Relaxed point defects in Ag2Al2SeS3 (C2)

Each is one defect in a periodic cell, named by the atoms that it adds and removes. Nearby atoms may have rearranged, and its site needn't be the most stable one. Unless it was free, the lattice is the bulk crystal's, which may come from another functional.

Pt in place of one Al atom (Ag12Al11PtS18Se6, charge +1), loosely relaxed in r2SCAN:
48
Lattice="3.2001 -8.6191 5.1206 3.2001 8.6191 5.1206 -5.5279 0 10.3083" pbc="T T T"
S 1.05 -4.175 3.644
S 0.869 1.307 3.679
Ag -0.968 -0.187 4.524
Se 3.144 -1.174 5.169
Ag 1.242 2.822 5.632
Ag 1.229 -2.934 5.939
S -0.596 -1.378 6.705
Al 3.644 0.142 7.112
Al 3.655 5.815 7.063
Pt 3.99 -5.588 7.255
S 1.797 6.963 7.637
S 1.921 -4.565 7.724
S 1.788 1.319 7.661
Al 0.036 -5.712 8.327
Al -0.039 0.14 8.312
Al -0.039 5.817 8.285
S -1.655 -4.246 8.746
S 4.247 -1.323 8.745
S -1.73 1.562 8.801
Ag 2.342 -2.868 9.547
Ag -3.613 0.009 9.649
Ag 2.38 2.901 9.593
Se 0.423 -6.959 10.309
Se 0.438 -1.157 10.257
Se 0.371 4.539 10.281
Ag -1.545 -2.851 10.885
Ag 4.518 0.048 10.855
Ag -1.661 2.934 11.084
S 2.596 -4.232 11.75
S -3.387 -1.347 11.811
S 2.62 1.542 11.753
Al 0.9 -5.641 12.24
Al 0.907 0.139 12.207
Al 0.903 5.813 12.236
S -0.931 -4.432 12.815
S -0.967 1.258 12.88
S -0.899 7.045 12.853
Al -2.749 5.908 13.443
Al -2.751 -5.559 13.515
Al -2.804 0.06 13.487
S 1.545 -1.277 13.842
Ag -0.408 -2.657 14.576
Ag -0.305 2.841 14.796
Se -2.304 4.541 15.37
Se -2.246 -6.837 15.524
Ag 1.624 0.003 16.069
S -0.151 -3.941 16.717
S -0.161 1.557 17.039

Pt in place of one Al atom (Ag12Al11PtS18Se6, charge +3), loosely relaxed in r2SCAN:
48
Lattice="3.2001 -8.6191 5.1206 3.2001 8.6191 5.1206 -5.5279 0 10.3083" pbc="T T T"
S 1.035 -4.189 3.684
S 1.063 1.526 3.669
Ag -0.799 0.049 4.486
Se 3.189 -1.202 5.131
Se 3.211 -6.939 5.157
Se 3.198 4.531 5.158
Ag 1.252 2.811 5.833
Ag 1.229 -2.839 5.913
S -0.625 -1.337 6.641
Al 3.654 0.099 7.099
Al 3.637 5.834 7.125
Pt 3.689 -5.597 7.151
S 1.769 -4.482 7.709
S 1.796 1.254 7.711
S 1.82 7.051 7.722
Al -0.118 -5.71 8.288
Al -0.063 0.1 8.318
Al -0.047 5.873 8.283
S 4.208 -1.394 8.727
S -1.745 -4.218 8.752
S -1.791 1.517 8.772
Ag 2.287 -2.889 9.577
Ag -3.66 -0.047 9.608
Ag 2.416 2.84 9.621
Se 0.454 4.559 10.235
Se 0.451 -6.92 10.26
Se 0.376 -1.212 10.263
Ag 4.498 -0.054 10.834
Ag -1.604 -2.881 10.926
Ag -1.454 2.938 10.884
S 2.595 -4.211 11.76
S -3.414 -1.328 11.803
S 2.609 1.466 11.75
Al 0.882 -5.624 12.238
Al 0.87 0.087 12.211
Al 0.873 5.837 12.216
S -0.952 1.304 12.824
S -0.975 7.018 12.796
S -0.96 -4.451 12.858
Al -2.724 0.064 13.44
Al -2.816 -5.587 13.458
Al -2.755 5.849 13.536
S 1.444 -1.338 13.884
Ag -0.39 -2.889 14.783
Ag -0.385 2.839 14.78
Ag 1.679 0.042 16.01
S -0.094 -4.217 16.896
S -0.167 1.524 16.983

Pt in place of one Al atom (Ag12Al11PtS18Se6, charge -1, atomic moments summing to 1.6 μB), loosely relaxed in r2SCAN:
48
Lattice="3.2001 -8.6191 5.1206 3.2001 8.6191 5.1206 -5.5279 0 10.3083" pbc="T T T"
S 1.053 -4.211 3.559
S 0.951 1.324 3.695
Ag -0.898 -0.153 4.517
Se 3.193 -6.86 5.171
Se 3.135 -1.236 5.174
Ag 1.246 2.839 5.674
Ag 1.2 -3.025 5.855
S -0.593 -1.373 6.709
Al 3.665 5.833 7.029
Al 3.644 0.1 7.089
Pt 4.107 -5.551 7.23
S 1.88 -4.548 7.708
S 1.814 1.286 7.694
S 1.806 6.956 7.654
Al 0.043 -5.635 8.325
Al -0.018 0.119 8.32
Al -0.014 5.805 8.317
S -1.698 -4.229 8.764
S 4.247 -1.305 8.753
S -1.659 1.584 8.81
Ag 2.342 -2.907 9.531
Ag -3.62 0.146 9.645
Ag 2.364 2.94 9.602
Se 0.439 -6.944 10.295
Se 0.457 -1.166 10.277
Se 0.347 4.538 10.312
Ag -1.523 -2.86 10.938
Ag 4.475 0.057 10.91
Ag -1.813 2.849 11.236
S 2.595 -4.22 11.775
S -3.38 -1.342 11.799
S 2.587 1.576 11.778
Al 0.92 -5.661 12.243
Al 0.926 0.129 12.221
Al 0.9 5.833 12.248
S -0.945 -4.514 12.807
S -0.961 1.184 12.905
S -0.862 7.08 12.914
Al -2.756 5.942 13.401
Al -2.774 -5.672 13.492
Al -2.838 0.034 13.526
S 1.578 -1.274 13.86
Ag -0.413 -2.659 14.455
Ag -0.387 2.887 14.734
Se -2.343 4.589 15.349
Ag 1.679 -0.004 16.116
S -0.099 -3.828 16.687
S -0.198 1.533 16.936

Pt in place of one Al atom (Ag12Al11PtS18Se6, charge -3), loosely relaxed in r2SCAN:
48
Lattice="3.2001 -8.6191 5.1206 3.2001 8.6191 5.1206 -5.5279 0 10.3083" pbc="T T T"
S 0.975 1.289 3.737
Ag -0.774 -0.288 4.546
Ag 1.147 -2.52 5.312
Ag 1.037 3.118 5.466
S -0.691 -1.318 6.824
Al 3.62 0.073 7.03
Al 3.654 5.846 7.023
S 1.441 -3.884 7.409
S 1.774 1.262 7.599
S 1.773 7 7.59
Pt 2.893 -5.604 7.901
Al 0.429 -5.65 8.31
Al 0.003 0.119 8.408
Al -0.01 5.874 8.397
S 4.185 4.343 8.606
S 4.243 -1.325 8.688
S -1.665 -4.393 8.821
S -1.686 1.547 8.896
Ag -3.794 0.099 9.506
Ag 2.578 -3.191 9.563
Ag 2.484 2.632 9.636
Se 0.582 -1.198 10.316
Se 0.625 4.566 10.298
Se 0.493 -6.996 10.373
Ag -1.482 -2.845 10.829
Ag 4.523 0.162 10.764
Ag -1.574 3.195 10.931
S -3.365 -1.366 11.765
S 2.521 -4.202 11.94
S 2.639 1.497 11.908
Al 0.876 -5.712 12.32
Al 0.92 0.097 12.291
Al 0.961 5.724 12.38
S -0.969 1.254 12.726
S -0.972 -4.502 12.795
S -0.902 6.934 12.85
Al -2.806 0.109 13.416
Al -2.807 5.829 13.372
Al -2.781 -5.728 13.464
S 1.464 -1.355 13.971
Ag -0.441 2.831 14.655
Ag -0.235 -3.173 14.879
Se -2.148 -1.189 15.325
Se -2.324 4.594 15.378
Se -2.294 -6.775 15.452
Ag 1.698 0.061 16.178
S -0.25 1.541 16.873
S -0.302 -4.3 17.09

Pt in place of one Al atom (Ag12Al11PtS18Se6, charge -2, atomic moments summing to 0.8 μB), loosely relaxed in r2SCAN:
48
Lattice="3.2001 -8.6191 5.1206 3.2001 8.6191 5.1206 -5.5279 0 10.3083" pbc="T T T"
S 0.991 1.311 3.694
Ag -0.781 -0.243 4.534
Se 3.16 -6.827 5.266
Ag 1.136 -2.393 5.339
Ag 1.085 3.076 5.444
S -0.706 -1.299 6.808
Al 3.663 5.838 7.033
Al 3.637 0.081 7.089
S 1.448 -3.955 7.347
Pt 2.902 -5.706 7.63
S 1.774 1.273 7.596
S 1.795 7.005 7.593
Al 0.299 -5.647 8.223
Al -0.005 0.132 8.395
Al 0.005 5.874 8.357
S 4.191 -1.403 8.696
S 4.186 4.395 8.684
S -1.709 1.553 8.865
Ag 2.421 -3.263 9.522
Ag 2.43 2.688 9.604
Ag -3.708 0.081 9.694
Se 0.514 -6.931 10.297
Se 0.546 -1.207 10.295
Se 0.591 4.597 10.288
Ag 4.44 0.05 10.729
Ag -1.48 -2.905 10.85
Ag -1.546 3.142 10.922
S -3.328 -1.388 11.809
S 2.613 1.481 11.834
S 2.554 -4.217 11.877
Al 0.878 -5.695 12.29
Al 0.904 0.086 12.269
Al 0.914 5.771 12.363
S -0.945 1.277 12.765
S -0.961 -4.505 12.853
S -0.911 7.017 12.891
Al -2.764 0.108 13.439
Al -2.781 5.834 13.381
Al -2.79 -5.653 13.576
S 1.484 -1.354 13.938
S 1.504 4.246 13.908
Ag -0.381 2.761 14.779
Ag -0.191 -3.117 14.895
Se -2.116 -1.153 15.363
Se -2.287 4.577 15.385
Ag 1.734 0.066 16.111
S -0.18 1.524 17.029
S -0.24 -4.285 17.07

Pt in place of one Al atom (Ag12Al11PtS18Se6, atomic moments summing to 0.8 μB), loosely relaxed in r2SCAN:
48
Lattice="3.2001 -8.6191 5.1206 3.2001 8.6191 5.1206 -5.5279 0 10.3083" pbc="T T T"
S 1.058 -4.213 3.599
S 0.894 1.362 3.649
Ag -0.919 -0.151 4.534
Se 3.237 -6.875 5.197
Se 3.08 -1.185 5.166
Ag 1.244 2.812 5.681
Ag 1.206 -3.052 5.908
S -0.568 -1.384 6.713
Al 3.657 5.815 7.049
Al 3.641 0.134 7.091
Pt 4.089 -5.485 7.25
S 1.809 1.308 7.703
S 1.802 6.939 7.683
S 1.972 -4.538 7.785
Al -0.022 0.133 8.328
Al -0.036 5.803 8.333
Al 0.091 -5.68 8.353
S -1.621 -4.229 8.768
S 4.247 -1.289 8.75
S -1.661 1.592 8.844
Ag 2.35 -2.843 9.606
Ag -3.595 0.109 9.622
Ag 2.354 2.951 9.622
Se 0.446 -6.958 10.331
Se 0.444 -1.15 10.29
Se 0.312 4.517 10.339
Ag 4.497 0.031 10.921
Ag -1.523 -2.859 10.955
Ag -1.823 2.959 11.342
S 2.601 -4.226 11.79
S -3.397 -1.35 11.795
S 2.626 1.576 11.782
Al 0.934 0.151 12.224
Al 0.925 -5.659 12.273
Al 0.924 5.821 12.257
S -0.939 -4.502 12.829
S -0.971 1.22 12.902
S -0.862 7.055 12.899
Al -2.758 5.959 13.429
Al -2.762 -5.658 13.512
Al -2.856 0.055 13.487
S 1.564 -1.258 13.87
Ag -0.478 -2.587 14.422
Ag -0.336 2.913 14.742
Se -2.343 4.57 15.35
Ag 1.664 0.001 16.129
S -0.16 -3.791 16.66
S -0.189 1.553 16.951

Pt in place of one Al atom (Ag12Al11PtS18Se6, charge +2, atomic moments summing to 0.8 μB), loosely relaxed in r2SCAN:
48
Lattice="3.2001 -8.6191 5.1206 3.2001 8.6191 5.1206 -5.5279 0 10.3083" pbc="T T T"
S 1.038 -4.178 3.654
S 0.965 1.431 3.695
Ag -0.878 -0.064 4.519
Se 3.166 -1.2 5.143
Se 3.188 4.531 5.11
Se 3.225 -6.895 5.163
Ag 1.244 2.811 5.788
Ag 1.225 -2.888 5.923
S -0.613 -1.363 6.683
Al 3.644 0.109 7.101
Al 3.633 5.826 7.086
Pt 3.792 -5.603 7.192
S 1.812 -4.522 7.724
S 1.793 1.27 7.707
S 1.806 7.022 7.681
Al -0.064 -5.714 8.316
Al -0.057 0.11 8.326
Al -0.045 5.857 8.289
S 4.222 -1.374 8.725
S -1.721 -4.237 8.758
S -1.774 1.527 8.775
Ag 2.303 -2.879 9.566
Ag -3.659 -0.023 9.612
Ag 2.421 2.858 9.619
Se 0.438 -6.942 10.288
Se 0.394 -1.194 10.271
Se 0.443 4.559 10.252
Ag 4.502 -0.019 10.831
Ag -1.589 -2.87 10.916
Ag -1.489 2.922 10.932
S 2.591 -4.214 11.764
S -3.418 -1.333 11.798
S 2.607 1.493 11.761
Al 0.889 -5.63 12.238
Al 0.874 0.108 12.217
Al 0.885 5.821 12.232
S -0.953 -4.449 12.836
S -0.977 1.281 12.845
S -0.947 7.02 12.818
Al -2.798 -5.578 13.47
Al -2.775 0.057 13.457
Al -2.76 5.861 13.481
S 1.477 -1.314 13.871
Ag -0.399 -2.801 14.699
Ag -0.374 2.834 14.781
Ag 1.653 0.027 16.044
S -0.115 -4.126 16.807
S -0.176 1.533 17
